Relaxed crystal structures

BaTm2O4 (P21/m), relaxed in PBE:
{"group": "P2_1/m", "cell": {"a": 5.835, "b": 6.72, "c": 6.649, "beta": 107.2}, "sites": [["Ba", "2e", 0.7017, 0.25, 0.4842], ["Tm", "2a", 0, 0, 0], ["Tm", "2e", 0.4815, 0.25, 0.959], ["O", "4f", 0.3978, 0.0064, 0.1897], ["O", "2e", 0.8675, 0.25, 0.1618], ["O", "2e", 0.0896, 0.25, 0.8139]]}

BaEr2O4 (Fd-3m), relaxed in PBE:
{"group": "Fd-3m", "origin": 2, "cell": {"a": 9.92}, "sites": [["Ba", "8a", 0.125, 0.125, 0.125], ["Er", "16d", 0.5, 0.5, 0.5], ["O", "32e", 0.2708, 0.2708, 0.2708]]}
